Relaxed structures: amorphous Fe76B16Si8

A learned potential made each cell by melting and quenching, and DFT then relaxed it at 0 K.

A cell of the glass, with its volume free (16 B, 76 Fe and 8 Si atoms), relaxed in r2SCAN:
100
Lattice="10.2575 0 0 0 10.2575 0 0 0 10.2575" pbc="T T T"
Fe 6.97 5.531 0.35
Fe 1.072 7.305 0.533
Si 0.549 9.762 0.675
Fe 4.685 4.666 0.834
Fe 6.703 0.503 0.858
Fe 2.344 1.269 1.045
Fe 2.406 3.792 1.213
Fe 9.227 5.76 1.22
Fe 7.429 7.834 1.228
B 9.54 7.961 1.303
Fe 5.106 8.614 1.317
Fe 2.803 9.214 1.339
Fe 7.351 3.319 1.436
Fe 10.183 3.292 1.43
Fe 3.255 6.671 1.536
Si 8.766 1.46 1.708
Fe 4.763 2.498 1.698
Si 5.549 6.4 2.21
Fe 1.202 5.674 2.29
Fe 4.57 0.332 2.504
B 6.536 9.604 2.558
Fe 8.805 9.576 2.558
Fe 0.595 1.025 2.725
Fe 1.211 8.295 2.833
B 9.708 4.864 2.859
Si 2.8 2.18 3.117
Fe 7.686 5.719 3.069
Fe 6.869 1.341 3.23
Fe 6.002 4.035 3.329
Fe 3.619 4.606 3.311
Fe 9.372 7.341 3.398
Fe 8.537 3.363 3.536
Fe 3.876 7.963 3.46
Fe 1.02 3.654 3.634
Fe 6.852 7.917 3.589
Fe 2.817 10.07 4.122
Fe 4.694 2.106 4.415
Fe 2.291 6.376 4.42
Fe 9.1 1.38 4.64
Fe 0.323 9.653 4.63
Fe 5.492 9.804 4.56
Fe 5.321 6.333 4.687
B 7.559 4.749 4.8
Fe 9.833 5.34 4.802
Fe 1.481 1.53 5.005
B 2.019 8.328 5.005
B 4.82 4.103 5.115
B 7.1 0.759 5.23
Fe 8.209 9.23 5.157
Fe 6.795 2.825 5.351
Fe 2.803 3.471 5.411
B 6.291 8.057 5.551
Fe 7.922 6.661 5.677
Fe 0.088 7.583 5.808
Fe 3.993 8.238 5.935
Si 0.492 3.452 5.974
B 1.479 5.356 5.996
B 5.726 1.275 6.18
Fe 3.776 0.689 6.335
Fe 3.739 5.513 6.335
B 0.105 0.974 6.45
Fe 8.578 4.052 6.392
Fe 6.215 4.929 6.379
B 9.806 9.537 6.659
Fe 1.752 9.661 6.717
Fe 6.284 9.661 6.83
Fe 8.219 1.151 6.916
Fe 4.62 2.994 7.05
Fe 2.096 7.075 7.104
Fe 1.889 1.925 7.369
Fe 10.049 5.717 7.418
Fe 5.824 7.243 7.407
Fe 8.283 8.362 7.6
Fe 2.055 4.312 7.812
Si 7.051 3.212 7.859
Fe 9.843 2.879 8.002
Fe 7.584 5.745 8.092
B 3.931 6.777 8.058
Si 4.217 9.384 8.053
Fe 5.796 1.158 8.332
Fe 0.439 8.43 8.39
B 7.637 0.041 8.514
Fe 10.037 0.446 8.504
Fe 4.991 4.908 8.526
B 1.091 6.543 8.88
Fe 2.221 0.239 9.115
B 7.19 7.368 9.32
Fe 2.763 8.116 9.347
Fe 6.212 9.109 9.339
Fe 3.54 2.846 9.375
Fe 8.634 4.174 9.545
Fe 9.226 6.88 9.535
Fe 8.168 1.773 9.567
Fe 2.892 5.666 9.635
Si 1.113 2.44 9.672
Fe 0.632 4.816 9.843
Fe 5.92 2.952 9.868
Fe 5.107 6.95 9.885
Fe 8.661 9.309 10.041
Fe 4.414 0.446 10.186

A cell of the glass, with its volume free (16 B, 76 Fe and 8 Si atoms), relaxed in r2SCAN:
100
Lattice="10.2749 0 0 0 10.2749 0 0 0 10.2749" pbc="T T T"
Fe 5.514 3.862 0.074
Fe 8.115 3.669 0.3
Si 3.218 6.844 0.256
Fe 5.31 8.023 0.344
Fe 3.634 0.091 0.423
Fe 1.925 4.787 0.434
B 8.99 6.796 0.353
B 6.698 2.104 0.463
Fe 0.229 2.922 0.624
Fe 1.228 9.342 0.566
Fe 8.033 8.827 0.68
Fe 7.312 5.759 0.877
Fe 0.701 7.092 1.047
Si 10.126 0.641 1.465
B 7.072 0.693 1.479
Fe 4.917 1.718 1.51
Fe 4.999 5.754 1.684
Fe 3.08 8.544 1.849
Fe 2.143 1.567 1.878
Fe 3.631 3.727 1.979
B 9.926 8.816 2.028
Fe 8.397 2.12 2.132
Fe 5.725 9.608 2.143
Si 6.657 7.542 2.193
Fe 8.889 7.067 2.421
Fe 6.37 3.5 2.489
Si 1.097 4.053 2.53
Fe 2.763 5.926 2.463
Fe 8.986 4.449 2.664
Fe 8.372 10.005 2.959
Fe 3.831 0.231 3.159
Fe 1.266 9.589 3.202
Fe 0.239 1.982 3.449
Fe 4.636 7.616 3.356
Fe 6.965 5.613 3.478
Fe 0.658 6.232 3.486
B 2.28 7.696 3.524
Fe 6.381 1.167 3.59
Fe 4.302 2.478 3.893
Fe 4.754 4.888 4.133
Si 9.564 8.382 4.233
Fe 7.226 7.871 4.444
Fe 2.355 3.831 4.503
Fe 8.39 2.221 4.632
Si 2.163 1.188 4.724
Fe 10.188 3.99 4.835
B 8.048 4.272 4.764
Fe 2.989 6.308 4.804
Fe 3.177 8.996 4.92
Fe 5.631 9.578 4.948
Fe 9.103 6.142 5.094
Fe 0.002 0.163 5.222
B 1.139 5.607 5.376
Fe 1.099 7.788 5.433
B 6.642 1.16 5.636
Si 4.981 7.283 5.638
Fe 7.992 9.882 5.592
Fe 6.33 3.193 5.833
B 4.089 3.44 5.801
Fe 6.851 5.659 5.844
Fe 4.381 1.176 5.87
Fe 0.347 2.196 6.465
Fe 4.707 5.23 6.687
Fe 9.241 8.106 6.694
Fe 2.401 4.682 6.801
Fe 2.13 9.993 6.834
Fe 8.617 4.092 6.862
Fe 6.885 7.85 6.912
Fe 8.373 1.487 6.96
Fe 2.848 7.219 6.978
Fe 2.595 2.341 7.102
Fe 0.219 5.997 7.136
Fe 4.48 9.14 7.08
B 8.31 6.191 7.365
B 0.984 8.073 7.534
Fe 6.123 0.591 7.566
Fe 10.237 10.081 7.743
Fe 4.772 3.056 7.813
Fe 6.649 4.995 8.331
Fe 3.761 0.773 8.432
Fe 4.838 7.129 8.407
Fe 8.06 9.607 8.461
Fe 1.199 3.832 8.639
B 6.147 8.809 8.64
Fe 7.026 2.578 8.661
Si 9.477 2.707 8.673
Fe 1.616 6.407 8.923
Fe 3.765 4.994 9.006
Fe 2.521 8.742 8.981
Fe 9.938 7.851 9.126
Fe 9.288 5.255 9.167
Fe 7.431 7.17 9.152
B 4.558 9.262 9.151
Fe 1.301 1.161 9.31
B 5.175 1.908 9.598
B 9.788 9.804 9.79
Fe 3.166 2.684 9.921
B 5.601 5.945 9.913
Fe 6.106 0.149 9.994
Fe 8.497 1.115 10.041

A cell of the glass, with its volume free (16 B, 76 Fe and 8 Si atoms), relaxed in r2SCAN:
100
Lattice="10.2492 0 0 0 10.2492 0 0 0 10.2492" pbc="T T T"
Fe 7.636 0.61 0.029
Fe 8.973 6.918 0.058
Fe 4.447 5.523 0.168
B 7.356 8.755 0.182
Fe 7.852 3.028 0.53
Fe 5.522 1.682 0.579
B 9.395 1.462 0.682
B 5.669 3.788 0.663
Fe 3.009 7.833 0.746
Fe 3.251 0.155 0.889
B 0.311 5.262 0.931
Fe 5.676 7.581 0.986
Fe 9.133 9.368 1.262
Fe 0.082 3.19 1.433
Fe 0.844 0.61 1.555
Fe 2.365 5.169 1.56
Fe 0.378 7.246 1.696
Fe 8.734 5.124 1.837
Si 2.467 2.321 1.922
B 1.695 9.032 1.915
Fe 6.513 9.845 2.04
Fe 6.163 5.36 2.073
Fe 7.821 7.41 2.072
Fe 4.274 3.789 2.313
Fe 8.682 1.214 2.543
Si 6.602 2.959 2.452
Fe 4.143 6.499 2.568
Si 4.318 8.954 2.572
Fe 4.668 1.313 2.961
Fe 0.547 5.035 3.224
Fe 2.024 7.451 3.288
Fe 2.606 0.103 3.506
Fe 0.261 9.556 3.464
Fe 0.725 1.961 3.558
Si 9.07 3.313 3.654
Fe 6.136 7.683 3.691
Fe 7.495 5.02 3.936
Fe 9.54 7.261 3.91
Fe 7.898 9.384 4.004
Fe 6.866 1.418 4.127
Fe 2.912 5.165 4.178
Fe 2.906 2.814 4.395
Fe 5.496 3.393 4.475
Si 5.169 5.749 4.668
Fe 3.852 7.904 4.734
Fe 5.334 9.866 4.821
Fe 9.258 0.828 5.177
B 9.591 8.977 5.243
Si 1.14 6.207 5.29
Si 7.632 6.801 5.446
B 3.156 9.821 5.361
Fe 0.569 3.468 5.5
Fe 9.246 5.172 5.452
Fe 1.475 8.642 5.512
Fe 1.483 1.008 5.655
B 7.16 0.5 5.832
Fe 8.13 2.787 5.842
Fe 3.897 1.363 6.054
B 2.315 4.528 6.196
Fe 4.35 4.19 6.376
Fe 6.8 4.611 6.4
Fe 3.276 6.46 6.534
Fe 9.778 7.373 6.544
Fe 5.584 7.478 6.489
Fe 7.785 8.84 6.535
Fe 6.004 2.15 6.817
Fe 10.174 9.823 7.048
Fe 3.71 9.031 7.113
B 9.07 4.147 7.187
Fe 5.769 9.985 7.281
Fe 2.252 2.782 7.361
Fe 0.667 5.18 7.438
Fe 8.069 0.732 7.621
Fe 10.209 2.268 7.577
Fe 8.14 6.077 7.811
Fe 1.951 0.239 7.93
B 4.14 2.864 7.857
Fe 1.637 7.811 7.898
Si 5.453 5.611 8.101
Fe 7.936 2.929 8.427
Fe 3.071 4.957 8.362
B 10.046 6.774 8.509
Fe 4.132 1.049 8.68
Fe 8.921 8.62 8.745
B 6.293 1.178 8.826
Fe 4.058 7.39 8.817
Fe 6.523 7.591 8.82
B 7.046 9.579 8.795
Fe 5.708 3.445 8.9
B 3.148 9.286 9.22
Fe 9.899 0.516 9.25
Fe 9.468 4.678 9.378
B 9.822 2.621 9.673
Fe 1.63 1.65 9.806
Fe 1.4 3.952 9.761
Fe 1.42 6.374 9.791
Fe 5.207 9.529 9.904
Fe 7.052 5.309 10.033
Fe 1.131 9.059 10.029
Fe 3.624 3.077 10.149

A cell of the glass, with its volume free (16 B, 76 Fe and 8 Si atoms), relaxed in r2SCAN:
100
Lattice="10.264 0 0 0 10.264 0 0 0 10.264" pbc="T T T"
Fe 8.92 6.207 0.005
Fe 0.964 7.417 0.026
B 8.865 4.095 0.322
Fe 1.305 1.7 0.44
Fe 5.85 9.107 0.404
Fe 7.224 2.802 0.488
Fe 4.648 5.34 0.531
B 9.796 0.4 0.568
Fe 9.113 8.629 0.696
B 4.706 7.388 0.91
Fe 6.716 6.956 1.077
Fe 7.767 0.607 1.208
Fe 3.233 2.956 1.242
Fe 1.473 9.705 1.277
B 3.833 9.674 1.286
Fe 5.227 1.167 1.513
B 3.035 0.944 1.592
Fe 2.254 5.403 1.567
Fe 2.876 7.74 1.733
Fe 9.546 2.596 1.762
B 1.309 3.464 1.829
Fe 10.07 5.103 1.804
Si 5.395 3.638 1.976
Fe 7.542 4.864 2.048
B 8.582 6.928 2.121
Fe 0.423 7.37 2.382
Fe 7.553 8.917 2.617
Fe 9.7 0.278 2.74
Fe 5.149 8.514 2.688
Fe 4.657 6.033 2.755
Fe 1.731 1.736 3.029
Fe 7.227 2.491 3.063
B 8.844 3.989 3.327
Fe 3.446 10.124 3.331
Fe 3.08 4.103 3.54
Si 6.103 0.386 3.63
Fe 4.531 2.14 3.697
Fe 0.59 3.795 3.695
Fe 6.998 6.731 3.667
Fe 1.226 9.169 3.673
Fe 9.383 6.008 3.905
Fe 3.022 7.498 4.098
Fe 5.608 4.349 4.284
Fe 9.188 8.415 4.354
B 5.081 7.216 4.491
Fe 1.444 5.796 4.569
B 4.42 8.891 4.638
Fe 8.181 0.321 4.842
Fe 9.099 2.596 4.8
Fe 0.5 0.884 4.942
Fe 7.766 4.701 5.032
Fe 6.517 8.728 5.083
Si 2.847 1.312 5.186
Fe 6.618 2.248 5.516
Fe 3.91 5.627 5.504
B 8.25 6.851 5.476
Fe 4.845 0.287 5.71
Fe 1.453 3.045 5.736
Fe 2.364 9.283 5.741
Fe 4.029 3.259 6.025
Fe 6.241 6.513 6.133
B 2.344 7.037 6.074
Fe 9.916 4.676 6.153
Fe 0.125 7.122 6.218
Fe 4.304 7.967 6.468
B 8.171 3.375 6.569
Si 0.061 9.538 6.64
Fe 8.148 8.565 6.775
Si 6.982 0.396 6.963
Fe 9.206 1.511 7.044
Fe 6.264 4.226 6.97
Fe 2.044 5.035 6.973
Fe 1.553 1.022 7.43
Fe 8.279 6.104 7.473
B 3.337 6.558 7.531
Fe 4.877 1.741 7.638
Si 3.453 9.947 7.704
Fe 1.751 8.047 7.826
Si 0.55 3.198 7.896
B 6.265 5.987 8.066
Fe 5.623 9.227 8.066
Fe 7.179 2.443 8.21
Fe 4.366 4.855 8.166
Fe 0.333 5.766 8.445
Fe 2.763 2.931 8.5
Fe 8.794 4.06 8.516
Si 9.598 7.92 8.571
Fe 7.246 7.682 9.008
Fe 8.392 10.058 8.997
Fe 4.88 7.105 9.057
Fe 0.693 9.87 9.215
Fe 2.595 6.083 9.382
Fe 6.246 0.821 9.52
Fe 9.393 2.027 9.607
Fe 6.807 4.921 9.659
Fe 3.57 0.81 9.809
Fe 4.998 3.034 9.773
Fe 3.198 8.655 9.755
B 3.131 4.276 9.992
Fe 0.863 4.065 10.104
